Relaxed surfaces of V4Mg2B9 (P-3m1)

Miller indices refer to the conventional cell with roughly a = 3.0 Å, c = 35.5 Å. A slab's termination, or an adsorbate's site, needn't be the most stable one. Unless it was free, the lattice is the bulk crystal's, which may come from another functional.

A (0001) slab (18 B, 4 Mg and 8 V atoms), relaxed in r2SCAN with the first 24 atoms held:
30
Lattice="2.999 0 0 -1.4995 2.5972 0 0 0 47.4118" pbc="T T F"
Mg 0 0 12.481
B 1.5 0.866 14.246
B 0 1.731 14.262
V 0 0 15.811
B 1.5 0.866 17.285
B 0 1.731 17.289
V 0 0 18.794
B 1.5 0.866 20.291
B 0 1.731 20.29
V 0 0 21.796
B 1.5 0.866 23.298
B 0 1.731 23.298
V 0 0 24.806
B 1.5 0.866 26.306
B 0 1.731 26.307
V 0 0 27.807
B 1.5 0.866 29.315
B 0 1.731 29.315
V 0 0 30.817
B 1.5 0.866 32.323
B 0 1.731 32.322
V 0 0 33.819
B 1.5 0.866 35.324
B 0 1.731 35.328
Mg 0 1.731 7.17
Mg 1.5 0.866 9.835
V 0 0 36.796
B 1.5 0.866 38.36
B 0 1.731 38.36
Mg 0 0 40.194

A (01-16) slab (90 B, 20 Mg and 40 V atoms), relaxed in r2SCAN with the first 60 atoms held:
150
Lattice="2.999 0 0 0 38.7361 0 0 0 27.5114" pbc="T T F"
Mg 1.5 19.576 11.575
B 1.5 1.741 11.847
B 0 8.294 11.804
B 1.5 14.858 11.757
Mg 0 16.837 11.833
B 1.5 27.346 11.943
B 0 33.925 11.889
V 0 3.464 12.036
V 1.5 10.012 11.995
V 0 29.128 12.106
V 1.5 35.652 12.076
B 1.5 5.192 12.222
B 0 11.742 12.18
B 1.5 30.828 12.304
B 0 37.375 12.264
B 0 5.54 13.014
B 1.5 12.087 12.974
B 0 31.174 13.098
B 1.5 37.724 13.057
V 0 0.716 13.243
V 1.5 7.264 13.203
V 0 13.788 13.173
B 1.5 15.569 13.336
V 1.5 32.903 13.284
B 1.5 2.438 13.432
B 0 8.99 13.39
Mg 0 26.079 13.446
B 1.5 28.057 13.522
B 0 34.621 13.474
Mg 1.5 23.34 13.704
Mg 0 20.621 13.953
B 0 15.903 14.134
B 0 2.786 14.225
B 1.5 9.339 14.182
Mg 1.5 17.881 14.211
B 0 28.391 14.321
B 1.5 34.97 14.267
V 1.5 4.508 14.413
V 0 11.057 14.373
V 1.5 30.172 14.484
V 0 36.697 14.454
B 0 6.237 14.599
B 1.5 12.787 14.558
B 1.5 38.42 14.642
B 0 31.873 14.682
B 0 0.032 15.435
B 1.5 6.585 15.392
B 0 13.132 15.352
B 1.5 32.219 15.476
V 1.5 1.761 15.621
V 0 8.309 15.58
V 1.5 14.833 15.55
B 0 16.614 15.713
V 0 33.948 15.661
B 0 3.483 15.809
B 1.5 10.035 15.767
Mg 1.5 27.124 15.823
B 0 29.102 15.9
B 1.5 35.666 15.852
Mg 0 24.385 16.081
V 0 1.601 7.492
B 1.5 3.164 7.528
B 0 9.84 7.611
B 0 35.474 7.714
B 0 3.643 8.1
B 1.5 10.093 8.061
Mg 0 24.347 8.197
B 1.5 35.749 8.16
B 1.5 0.376 8.577
V 1.5 5.231 8.615
V 0 11.754 8.593
Mg 1.5 21.397 8.582
B 0 6.881 8.674
B 1.5 13.34 8.671
V 1.5 30.967 8.739
B 0 32.525 8.744
V 0 37.393 8.654
B 1.5 26.097 8.787
Mg 0 18.564 9.001
B 1.5 7.323 9.297
B 0 13.822 9.276
Mg 1.5 15.723 9.26
B 0 0.719 9.441
B 0 26.486 9.356
B 1.5 32.962 9.407
V 1.5 2.452 9.702
V 0 8.969 9.654
V 0 34.626 9.739
B 0 4.176 9.849
B 1.5 10.688 9.798
B 0 29.774 9.832
V 1.5 28.035 9.882
B 1.5 36.358 9.873
B 0 11.048 10.605
B 1.5 4.509 10.654
B 1.5 30.132 10.698
B 0 36.696 10.682
V 0 6.226 10.864
V 1.5 12.761 10.855
B 0 14.509 10.937
V 0 31.864 10.945
V 1.5 38.428 10.893
B 1.5 7.936 10.999
Mg 1.5 25.046 10.957
B 0 1.403 11.051
B 0 27.054 11.144
B 1.5 33.584 11.084
Mg 0 22.296 11.178
B 1.5 16.903 16.514
Mg 1.5 21.662 16.479
B 1.5 3.829 16.621
B 0 10.36 16.576
B 0 36.018 16.648
V 1.5 12.087 16.705
Mg 0 18.912 16.699
B 1.5 29.449 16.719
V 0 5.561 16.761
V 0 31.194 16.799
V 1.5 37.731 16.798
B 0 0.732 17.044
B 0 13.815 16.962
B 1.5 32.909 17.049
B 1.5 7.209 17.103
B 0 7.644 17.744
V 0 2.788 17.838
V 1.5 9.299 17.807
B 1.5 14.17 17.828
V 0 15.92 17.777
B 1.5 1.08 17.907
B 0 33.264 17.853
V 1.5 34.977 17.995
B 1.5 4.429 18.34
B 0 10.897 18.323
B 1.5 17.47 18.302
B 0 36.634 18.33
Mg 0 28.235 18.396
B 1.5 30.136 18.379
Mg 1.5 25.395 18.658
B 0 4.701 18.79
B 1.5 11.385 18.892
V 0 12.949 18.908
B 0 17.86 18.868
B 0 30.618 18.982
B 1.5 37.066 18.993
V 0 38.622 19.01
Mg 0 22.56 19.074
V 1.5 32.204 19.063
Mg 1.5 19.613 19.454
B 0 33.868 19.581
B 1.5 34.129 20.027

A (10-17) slab (90 B, 20 Mg and 40 V atoms), relaxed in r2SCAN with the first 59 atoms held:
150
Lattice="2.999 0 0 1.4995 39.8519 0 0 0 26.03" pbc="T T F"
V 1.5 2.829 10.878
B 2.999 27.48 10.868
B 2.999 1.097 10.963
B 2.999 23.999 11.03
V 1.5 25.773 10.966
B 1.5 11.113 11.234
V 2.999 9.339 11.297
B 1.5 34.015 11.3
B 1.5 7.633 11.395
V 2.999 32.284 11.385
B 1.5 30.548 11.469
B 1.5 0.702 11.734
Mg 2.999 21.625 11.758
B 1.5 23.59 11.793
V 1.5 38.818 11.816
B 2.999 37.088 11.902
Mg 2.999 18.511 12.108
V 1.5 5.5 12.248
B 2.999 7.235 12.164
B 2.999 30.154 12.239
B 2.999 3.773 12.335
V 1.5 28.427 12.327
B 2.999 26.693 12.411
Mg 2.999 15.417 12.467
B 1.5 36.692 12.672
B 1.5 10.337 12.782
Mg 2.999 12.303 12.817
B 1.5 33.226 12.841
V 2.999 34.962 12.758
B 1.5 3.379 13.106
V 2.999 1.644 13.189
B 1.5 26.295 13.18
B 1.5 22.814 13.341
V 2.999 24.588 13.277
B 2.999 39.764 13.275
B 2.999 9.929 13.545
V 1.5 8.155 13.609
B 2.999 32.831 13.612
B 2.999 6.448 13.706
V 1.5 31.099 13.697
B 2.999 29.364 13.78
B 1.5 39.369 14.045
Mg 1.5 20.44 14.07
B 2.999 22.405 14.104
V 2.999 37.633 14.128
B 1.5 35.903 14.214
Mg 1.5 17.326 14.419
B 1.5 6.05 14.475
B 1.5 2.589 14.647
V 2.999 4.315 14.559
V 2.999 27.243 14.638
B 1.5 28.969 14.551
B 1.5 25.508 14.722
Mg 1.5 14.232 14.778
B 2.999 35.507 14.984
B 2.999 9.153 15.093
Mg 1.5 11.118 15.128
V 1.5 33.777 15.07
B 2.999 32.041 15.152
Mg 2.999 20.933 7.168
Mg 2.998 17.792 7.511
B 2.999 39.222 7.472
B 2.999 9.425 7.613
Mg 2.999 14.305 7.592
B 2.999 32.377 7.693
B 2.999 6.142 7.759
V 1.499 7.845 7.788
B 2.999 29.096 7.825
V 1.499 30.805 7.869
B 1.5 38.933 7.899
B 1.499 12.591 8.169
B 1.5 5.618 8.268
B 1.499 28.579 8.33
B 1.5 35.588 8.257
V 2.999 37.221 8.308
B 1.5 2.314 8.682
V 2.999 3.996 8.7
B 2.999 12.163 8.732
B 1.499 25.356 8.803
V 2.999 26.967 8.778
B 2.999 35.073 8.761
V 1.499 10.447 8.973
B 2.999 8.758 9.149
V 1.499 33.4 9.068
Mg 1.5 22.919 9.215
B 2.999 31.702 9.228
B 2.999 1.83 9.28
B 2.999 24.818 9.397
V 1.5 0.146 9.526
Mg 1.5 19.723 9.616
B 1.5 38.241 9.573
B 1.499 8.363 9.888
Mg 1.499 16.548 9.929
B 1.5 4.95 10.003
V 2.999 6.653 9.997
B 1.499 31.295 9.969
B 1.5 27.898 10.085
V 2.999 29.598 10.07
B 2.999 11.457 10.421
Mg 1.499 13.469 10.383
B 2.999 37.85 10.362
B 2.999 34.4 10.483
V 1.499 36.115 10.507
B 2.999 4.548 10.797
V 1.5 0.463 15.463
B 2.999 2.186 15.456
V 1.499 23.422 15.535
B 2.999 25.12 15.53
B 1.499 38.594 15.572
B 2.999 21.662 15.654
V 2.999 6.979 15.864
B 1.499 8.711 15.89
V 2.999 29.927 15.948
B 1.499 31.646 15.949
B 1.5 5.278 15.976
B 1.499 28.225 16.051
B 1.499 21.298 16.427
V 1.499 36.463 16.399
B 2.999 38.209 16.357
Mg 2.999 19.274 16.506
B 2.999 34.725 16.557
B 2.999 4.858 16.713
B 2.999 27.823 16.793
V 1.499 3.155 16.868
V 1.499 26.124 16.958
Mg 2.999 16.156 17.128
B 2.999 1.507 17.178
B 2.999 24.444 17.242
Mg 3 12.923 17.263
V 2.999 32.554 17.254
B 1.499 34.313 17.4
B 1.499 7.889 17.473
Mg 2.999 9.8 17.577
B 1.499 0.98 17.693
V 2.999 22.295 17.719
B 1.499 30.967 17.695
V 1.499 39.19 17.652
B 1.499 23.93 17.765
V 1.499 5.729 18.093
B 2.999 7.344 18.077
B 2.999 37.564 18.067
B 2.999 4.146 18.242
B 1.499 20.658 18.156
V 1.5 28.73 18.152
B 2.999 30.431 18.194
B 2.999 27.154 18.332
V 2.999 35.488 18.547
B 1.499 37.048 18.608
B 2.999 20.267 18.713
Mg 1.499 18.514 19.211

A (0001) slab (18 B, 4 Mg and 8 V atoms), relaxed in r2SCAN:
30
Lattice="2.999 0 0 -1.4995 2.5972 0 0 0 47.4335" pbc="T T F"
Mg 1.5 0.866 7.162
Mg 0 0 9.862
B 1.5 0.866 11.657
B 0 1.731 11.672
V 0 0 13.226
B 1.5 0.866 14.696
B 0 1.731 14.698
V 0 0 16.205
B 1.5 0.866 17.702
B 0 1.731 17.702
V 0 0 19.21
B 1.5 0.866 20.71
B 0 1.731 20.71
V 0 0 22.214
B 1.5 0.866 23.717
B 0 1.731 23.717
V 0 0 25.22
B 1.5 0.866 26.724
B 0 1.731 26.724
V 0 0 28.224
B 1.5 0.866 29.732
B 0 1.731 29.732
V 0 0 31.229
B 1.5 0.866 32.735
B 0 1.731 32.737
V 0 0 34.208
B 1.5 0.866 35.761
B 0 1.731 35.776
Mg 0 0 37.571
Mg 0 1.731 40.272

A (10-17) slab (90 B, 20 Mg and 40 V atoms), relaxed in r2SCAN with the first 60 atoms held:
150
Lattice="2.999 0 0 1.4995 39.8519 0 0 0 26.9661" pbc="T T F"
B 2.999 0.126 11.308
Mg 2.999 11.402 11.252
B 2.999 23.045 11.383
V 2.999 38.243 11.392
V 1.5 21.318 11.471
B 1.5 36.516 11.479
Mg 2.999 8.307 11.611
B 2.999 19.584 11.555
B 1.5 29.583 11.816
B 1.5 3.228 11.926
V 2.999 27.853 11.902
Mg 2.999 5.194 11.96
B 1.5 26.116 11.985
B 1.5 19.186 12.324
V 1.5 34.387 12.333
B 2.999 36.122 12.25
V 2.999 17.479 12.421
B 2.999 32.655 12.418
B 1.5 15.705 12.485
B 2.999 2.819 12.689
V 1.5 1.045 12.753
V 1.5 23.99 12.841
B 2.999 25.721 12.755
B 2.999 22.254 12.924
B 1.5 39.191 12.85
Mg 1.5 13.331 13.213
B 2.999 15.296 13.248
B 1.5 32.26 13.189
V 2.999 30.524 13.272
B 1.5 28.794 13.358
Mg 1.5 10.217 13.563
B 2.999 38.793 13.619
B 1.5 21.86 13.695
V 1.5 37.058 13.703
V 2.999 20.133 13.782
B 2.999 35.331 13.791
Mg 1.5 7.123 13.922
B 1.5 18.399 13.866
B 2.999 28.398 14.128
B 2.999 2.043 14.237
V 1.5 26.668 14.214
Mg 1.5 4.009 14.272
B 2.999 24.932 14.296
B 2.999 18.001 14.635
V 2.999 33.202 14.645
B 1.5 34.937 14.561
V 1.5 16.294 14.733
B 1.5 31.47 14.73
B 2.999 14.52 14.796
B 1.5 1.635 15
B 1.5 24.537 15.067
V 1.5 39.712 15.064
B 1.5 21.07 15.235
V 2.999 22.805 15.152
B 2.999 38.006 15.162
Mg 2.999 12.146 15.525
B 2.999 31.075 15.5
B 1.5 14.111 15.559
V 1.5 29.339 15.583
B 2.999 27.609 15.669
B 1.5 28.408 7.421
V 2.999 29.97 7.479
B 1.499 18.219 7.928
V 2.999 19.708 7.99
B 2.999 27.894 7.965
B 2.999 34.819 7.982
B 2.999 24.62 8.349
B 2.999 1.532 8.428
Mg 1.499 15.783 8.445
V 1.5 26.276 8.387
B 1.499 34.519 8.412
B 2.999 17.674 8.556
B 1.499 31.136 8.633
B 1.5 1.218 8.845
Mg 1.5 12.678 8.753
B 1.499 24.097 8.843
V 2.999 32.852 8.815
Mg 1.499 9.523 9.132
Mg 1.5 6.119 9.178
B 1.499 20.828 9.157
B 2.999 37.706 9.193
V 1.5 39.362 9.237
V 2.999 22.53 9.296
B 2.999 30.744 9.474
V 1.5 28.994 9.63
B 2.999 4.374 9.685
B 2.999 27.264 9.678
B 1.5 37.248 9.802
B 2.999 20.386 9.996
B 2.999 16.904 10.143
V 1.499 18.664 10.139
B 1.499 33.818 10.091
V 2.999 35.562 10.055
B 1.5 3.974 10.287
B 1.499 0.507 10.516
V 2.999 2.244 10.487
B 1.5 26.885 10.461
B 1.499 23.447 10.596
V 2.999 25.176 10.577
Mg 2.999 14.528 10.837
B 1.499 16.486 10.916
B 2.999 33.432 10.879
B 2.999 29.967 11.042
V 1.5 31.682 10.986
B 1.5 37.601 15.923
V 1.499 18.979 16.019
B 2.999 20.689 16.03
V 2.999 35.866 16.013
Mg 2.999 9.057 16.12
B 1.499 34.142 16.09
B 2.999 17.242 16.174
Mg 2.999 5.911 16.414
V 2.999 25.475 16.498
B 1.499 27.213 16.458
B 1.5 0.85 16.57
Mg 2.999 2.808 16.663
B 1.499 23.801 16.741
V 1.499 32.021 16.911
B 2.999 33.752 16.873
V 2.999 15.121 17.004
B 1.5 16.862 16.956
B 2.999 30.283 17.066
B 1.499 13.392 17.207
B 2.999 0.43 17.343
V 1.499 21.662 17.323
B 2.999 23.328 17.349
V 2.999 38.526 17.341
B 1.499 36.809 17.479
V 2.999 28.18 17.736
B 2.999 12.992 17.805
B 2.999 20.036 17.763
B 1.499 29.887 17.906
B 1.499 26.512 18.135
V 2.999 17.871 18.225
V 1.499 34.685 18.175
Mg 1.499 11.245 18.31
B 1.5 19.528 18.257
B 2.999 36.368 18.317
Mg 1.5 7.774 18.553
B 1.499 16.168 18.629
B 2.998 26.217 18.571
B 2.999 33.099 18.59
Mg 1.499 4.6 18.85
B 1.499 39.505 18.927
Mg 1.499 1.535 19.049
B 2.999 15.866 19.053
V 2.999 31.027 19.07
B 1.499 32.584 19.132
V 1.499 37.47 19.489
B 2.999 38.96 19.552

A (01-15) slab (90 B, 20 Mg and 40 V atoms), relaxed in r2SCAN with the first 50 atoms held:
150
Lattice="2.999 0 0 -1.4995 37.7662 0 0 0 26.8531" pbc="T T F"
B 0 32.858 11.209
B 1.5 29.735 11.431
V 1.5 34.571 11.504
B 0 1.634 11.579
B 0 36.278 11.801
V 1.5 3.342 11.876
B 1.5 23.464 11.883
B 1.5 8.17 11.952
B 0 5.054 12.171
V 0 25.232 12.158
B 0 30.033 12.243
V 0 9.855 12.257
B 1.5 11.623 12.531
B 1.5 26.917 12.463
V 1.5 31.745 12.539
B 1.5 36.575 12.614
B 0 33.453 12.835
V 1.5 0.516 12.911
B 1.5 5.352 12.984
B 0 2.229 13.205
V 0 7.054 13.282
B 0 11.906 13.35
Mg 0 22.105 13.303
B 0 27.211 13.277
Mg 1.5 19.355 13.388
Mg 0 16.625 13.465
B 1.5 24.074 13.504
B 1.5 8.769 13.576
Mg 1.5 13.875 13.55
V 1.5 28.926 13.571
B 1.5 33.751 13.648
B 0 30.628 13.869
V 0 35.464 13.943
B 1.5 2.527 14.018
B 1.5 37.171 14.239
V 0 4.235 14.315
B 0 24.357 14.322
B 0 9.063 14.39
B 1.5 5.947 14.61
V 1.5 26.125 14.597
V 1.5 10.748 14.695
B 1.5 30.927 14.682
B 0 27.81 14.902
B 0 12.516 14.97
V 0 32.638 14.977
B 0 37.468 15.053
V 0 1.409 15.349
B 1.5 34.346 15.274
B 0 6.245 15.422
B 1.5 3.122 15.644
B 0 3.435 7.517
V 0 23.639 7.517
B 1.5 25.195 7.628
B 1.5 34.919 7.831
B 1.5 9.81 7.907
V 1.5 30.137 7.881
B 1.5 3.678 7.976
Mg 0 20.497 8.025
B 0 31.671 7.981
Mg 1.5 17.664 8.157
B 0 25.634 8.232
V 0 36.467 8.187
B 0 0.381 8.348
B 0 10.069 8.331
Mg 0 14.858 8.278
Mg 1.5 12.076 8.417
B 1.5 22.403 8.533
V 0 5.324 8.583
B 1.5 32.132 8.598
B 1.5 6.961 8.751
V 1.5 27.152 8.848
B 0 28.868 8.889
B 1.5 0.796 9.009
V 0 33.758 9.079
B 0 7.338 9.4
B 0 22.617 9.395
B 1.5 35.416 9.433
V 0 2.435 9.457
B 1.5 4.175 9.722
V 1.5 24.357 9.773
B 1.5 29.175 9.783
V 1.5 8.939 9.905
B 0 10.706 10.028
B 0 26.058 10.019
V 0 30.865 10.133
B 0 35.721 10.22
B 1.5 32.586 10.36
V 1.5 37.407 10.528
B 0 4.463 10.551
B 1.5 1.331 10.748
Mg 1.5 21.188 10.738
Mg 0 18.448 10.806
B 1.5 26.334 10.847
V 1.5 6.174 10.901
B 1.5 11.022 10.86
Mg 1.5 15.729 10.88
Mg 0 12.967 11.018
B 0 7.855 11.143
B 0 23.174 11.055
V 0 28.045 11.126
V 1.5 7.935 15.727
B 1.5 28.125 15.71
B 1.5 12.806 15.798
Mg 1.5 23.013 15.835
B 0 9.646 16.006
Mg 1.5 17.532 16.047
Mg 0 20.251 15.973
B 0 24.958 15.993
V 0 29.806 15.952
Mg 0 14.792 16.115
B 0 34.649 16.105
B 1.5 31.517 16.302
V 1.5 36.339 16.325
B 0 3.394 16.493
B 1.5 0.259 16.633
V 1.5 5.115 16.721
B 1.5 9.922 16.834
B 1.5 25.274 16.825
V 0 27.041 16.948
B 0 6.805 17.07
V 0 11.623 17.08
B 0 31.805 17.131
B 0 0.564 17.42
V 1.5 33.545 17.397
B 1.5 13.363 17.458
B 1.5 28.642 17.453
V 1.5 2.222 17.774
B 0 35.184 17.844
B 1.5 7.112 17.964
V 0 8.828 18.005
B 0 29.019 18.102
B 0 3.848 18.256
B 0 13.577 18.32
V 1.5 30.656 18.27
Mg 0 23.904 18.436
B 1.5 25.911 18.522
B 1.5 35.599 18.505
B 1.5 10.346 18.621
Mg 1.5 21.122 18.575
Mg 0 18.316 18.696
V 0 37.279 18.666
Mg 1.5 15.483 18.828
B 1.5 4.309 18.873
B 0 26.17 18.946
B 0 32.302 18.877
B 0 1.061 19.022
V 0 5.843 18.972
B 0 10.785 19.225
V 1.5 12.341 19.336
B 1.5 32.545 19.336

A (01-16) slab (90 B, 20 Mg and 40 V atoms), relaxed in r2SCAN with the first 58 atoms held:
150
Lattice="2.999 0 0 0 38.7361 0 0 0 25.7787" pbc="T T F"
B 0 13.814 10.818
B 0 0.696 10.908
B 1.5 7.25 10.865
Mg 1.5 15.792 10.894
B 0 26.301 11.004
B 1.5 32.88 10.95
V 1.5 2.419 11.097
V 0 8.967 11.056
V 0 34.607 11.137
B 1.5 10.697 11.242
V 1.5 28.083 11.167
B 0 4.147 11.283
B 1.5 36.33 11.325
B 0 29.783 11.365
B 0 11.042 12.036
B 1.5 4.495 12.076
B 0 36.679 12.118
V 1.5 12.743 12.234
B 1.5 30.129 12.159
V 0 6.219 12.264
V 0 31.858 12.345
V 1.5 38.407 12.304
B 0 14.524 12.397
B 0 1.394 12.493
B 1.5 7.945 12.451
Mg 1.5 25.034 12.507
B 1.5 33.576 12.536
B 0 27.012 12.583
Mg 0 22.295 12.765
Mg 1.5 19.576 13.014
B 0 8.294 13.243
B 1.5 14.858 13.196
B 1.5 1.741 13.286
Mg 0 16.837 13.272
B 0 33.925 13.328
V 1.5 10.012 13.434
B 1.5 27.346 13.382
V 0 3.464 13.475
V 0 29.128 13.545
V 1.5 35.652 13.515
B 0 11.742 13.619
B 1.5 5.192 13.661
B 1.5 30.828 13.743
B 0 37.375 13.703
B 1.5 12.087 14.413
B 0 5.54 14.453
B 0 31.174 14.537
B 1.5 37.724 14.496
V 1.5 7.264 14.642
V 0 13.788 14.612
V 0 0.716 14.682
V 1.5 32.903 14.723
B 0 8.99 14.829
B 1.5 15.569 14.775
B 1.5 2.438 14.871
Mg 0 26.079 14.885
B 0 34.621 14.913
B 1.5 28.057 14.961
Mg 1.5 23.31 7.208
B 1.5 2.516 7.401
B 0 8.99 7.371
B 0 34.716 7.44
B 1.5 28.191 7.489
V 1.5 10.559 7.613
Mg 0 20.321 7.636
V 0 4.082 7.67
B 1.5 5.772 7.718
B 0 12.174 7.724
V 0 29.757 7.749
V 1.5 36.28 7.71
B 0 25.023 7.849
B 1.5 31.443 7.8
B 0 37.972 7.761
Mg 1.5 17.447 7.972
B 0 6.275 8.267
Mg 0 14.603 8.293
B 1.5 38.474 8.312
B 1.5 12.681 8.358
B 1.5 25.403 8.436
B 0 31.942 8.351
V 0 1.4 8.694
V 1.5 7.914 8.673
V 1.5 33.596 8.735
V 0 27.096 8.784
B 0 9.618 8.939
B 1.5 3.11 8.974
B 0 35.306 9.013
B 1.5 28.779 9.06
B 0 3.477 9.738
B 1.5 9.999 9.699
B 0 29.132 9.82
B 1.5 35.671 9.778
V 1.5 5.179 9.94
V 0 11.698 9.91
B 0 6.885 10.03
B 1.5 13.441 9.98
Mg 0 24.009 10.016
V 1.5 30.841 10.02
V 0 37.375 9.979
B 1.5 0.351 10.065
B 0 32.543 10.106
Mg 1.5 21.261 10.226
B 1.5 26.015 10.169
Mg 0 18.535 10.49
Mg 1.5 23.335 15.289
B 0 15.856 15.61
Mg 0 20.609 15.553
B 0 2.784 15.714
B 1.5 9.328 15.673
B 1.5 34.985 15.749
V 1.5 4.496 15.799
V 0 11.03 15.759
Mg 1.5 17.861 15.763
B 0 28.43 15.799
V 0 36.692 15.839
V 1.5 30.173 15.869
B 0 6.2 16.001
B 1.5 12.738 15.959
B 1.5 38.394 16.041
B 0 31.872 16.08
B 0 13.091 16.719
B 0 0.025 16.805
B 1.5 6.564 16.765
B 1.5 32.252 16.84
V 0 8.274 17.044
V 1.5 14.775 16.994
V 1.5 1.735 17.084
V 0 33.956 17.105
B 0 16.468 17.343
B 1.5 9.928 17.428
B 0 29.189 17.421
B 0 3.397 17.467
Mg 1.5 27.267 17.485
B 1.5 35.596 17.512
Mg 0 24.424 17.807
B 1.5 16.847 17.929
B 1.5 3.899 18.018
B 0 10.427 17.978
V 1.5 12.114 18.029
V 0 5.59 18.068
Mg 1.5 21.55 18.143
B 1.5 29.696 18.054
B 0 36.098 18.061
V 1.5 37.789 18.108
V 0 31.311 18.165
B 1.5 7.155 18.339
B 0 13.679 18.29
B 0 0.618 18.378
B 1.5 32.88 18.408
Mg 0 18.561 18.571

A (10-15) slab (90 B, 20 Mg and 40 V atoms), relaxed in r2SCAN:
150
Lattice="2.999 0 0 1.4995 37.7662 0 0 0 26.8531" pbc="T T F"
Mg 2.999 15.857 7.314
B 2.999 29.947 7.463
V 2.999 9.679 7.67
B 1.499 8.126 7.782
B 1.5 23.531 7.766
B 1.5 29.7 7.921
B 2.999 36.206 7.869
B 2.999 1.674 8.037
V 1.499 3.209 7.962
Mg 2.999 12.767 8.127
B 3 23.281 8.185
V 1.499 34.661 8.203
Mg 1.501 21.274 8.337
B 2.999 32.984 8.332
B 2.999 7.689 8.384
V 2.999 28.053 8.514
B 1.499 1.203 8.646
B 1.499 10.9 8.705
B 1.499 26.418 8.661
Mg 1.5 18.207 8.895
B 2.999 4.46 8.994
V 1.499 6.172 8.986
B 1.499 32.561 8.985
V 1.499 37.344 9.117
B 2.999 26.027 9.296
V 2.999 30.922 9.412
B 2.999 35.689 9.467
B 2.999 10.671 9.558
B 1.5 29.186 9.665
V 1.499 24.421 9.78
B 1.499 4.138 9.88
V 1.499 8.944 9.932
Mg 1.5 15.058 9.92
B 3 22.661 9.883
V 2.999 2.445 10.2
B 2.999 7.253 10.173
B 1.499 35.373 10.255
B 1.499 0.726 10.404
B 2.999 28.891 10.493
V 2.999 33.693 10.528
B 1.5 22.315 10.699
B 1.499 32.009 10.715
Mg 3 20.34 10.835
V 1.5 27.184 10.823
Mg 1.499 12.097 10.884
B 1.499 6.968 10.998
B 2.999 25.498 11.035
B 2.999 0.437 11.243
V 2.999 5.251 11.246
B 2.999 10.133 11.224
B 1.499 3.542 11.512
B 2.999 31.689 11.53
Mg 2.999 17.277 11.583
V 2.999 36.51 11.551
B 1.5 25.178 11.841
V 1.5 30.011 11.826
B 1.499 34.788 11.844
B 1.499 9.841 12.052
V 2.999 23.481 12.113
B 2.999 28.292 12.117
B 2.999 3.243 12.32
V 2.999 8.068 12.327
B 1.5 21.707 12.338
V 1.5 1.529 12.59
B 1.499 6.371 12.611
Mg 2.999 14.244 12.602
B 2.999 34.491 12.626
B 1.5 27.991 12.917
V 1.499 32.786 12.902
B 1.499 37.605 12.878
B 2.999 21.389 13.162
V 2.999 26.278 13.203
B 2.999 31.083 13.159
B 2.999 6.063 13.399
Mg 1.5 19.421 13.38
Mg 2.999 11.201 13.473
B 1.5 24.558 13.454
V 1.499 4.343 13.651
B 1.499 9.233 13.691
B 2.999 37.304 13.694
B 2.999 2.631 13.936
B 1.5 30.783 13.975
V 1.5 35.602 13.951
B 2.999 24.25 14.242
B 2.999 33.897 14.227
Mg 1.499 16.377 14.251
V 2.999 29.093 14.263
B 2.999 8.915 14.516
V 1.5 22.553 14.526
B 1.5 27.378 14.533
B 1.499 2.33 14.737
V 1.499 7.141 14.74
B 2.999 20.781 14.801
V 2.999 0.61 15.027
B 2.999 5.443 15.012
B 1.5 33.599 15.009
Mg 1.5 13.345 15.27
B 2.999 27.08 15.341
V 2.999 31.878 15.303
B 2.999 36.699 15.323
B 1.5 20.488 15.629
V 1.5 25.371 15.607
B 1.5 30.185 15.61
B 1.499 5.124 15.818
B 2.999 23.653 15.855
V 2.999 3.438 16.03
Mg 1.499 10.281 16.018
Mg 2.999 18.524 15.969
B 1.5 36.379 16.138
B 2.999 8.306 16.154
V 2.999 34.695 16.325
B 1.499 1.73 16.36
B 2.999 29.896 16.449
B 1.5 33.015 16.598
B 1.5 23.368 16.68
V 1.5 28.177 16.654
Mg 2.999 15.564 16.933
V 3 21.678 16.921
B 1.499 7.961 16.97
B 2.999 26.483 16.974
V 2.999 6.2 17.073
B 2.999 1.436 17.189
B 1.5 19.951 17.296
B 2.999 32.699 17.386
V 2.999 37.466 17.441
B 1.5 4.595 17.557
V 1.5 31.043 17.737
V 3 24.45 17.867
B 1.5 26.162 17.859
B 1.5 35.827 17.868
Mg 2.999 12.415 17.958
B 2.999 19.722 18.149
B 2.999 4.203 18.192
B 2.999 29.418 18.207
V 1.5 2.568 18.34
Mg 2.998 9.347 18.516
B 1.5 22.933 18.469
B 2.999 35.404 18.521
B 1.498 7.341 18.668
Mg 1.5 17.855 18.726
V 1.5 33.727 18.65
B 1.5 28.948 18.816
B 2.999 0.922 18.933
V 2.999 27.413 18.891
B 2.999 32.182 18.984
B 2.998 7.091 19.087
B 2.999 22.495 19.071
V 1.5 20.943 19.183
B 1.499 0.674 19.391
Mg 1.499 14.765 19.539
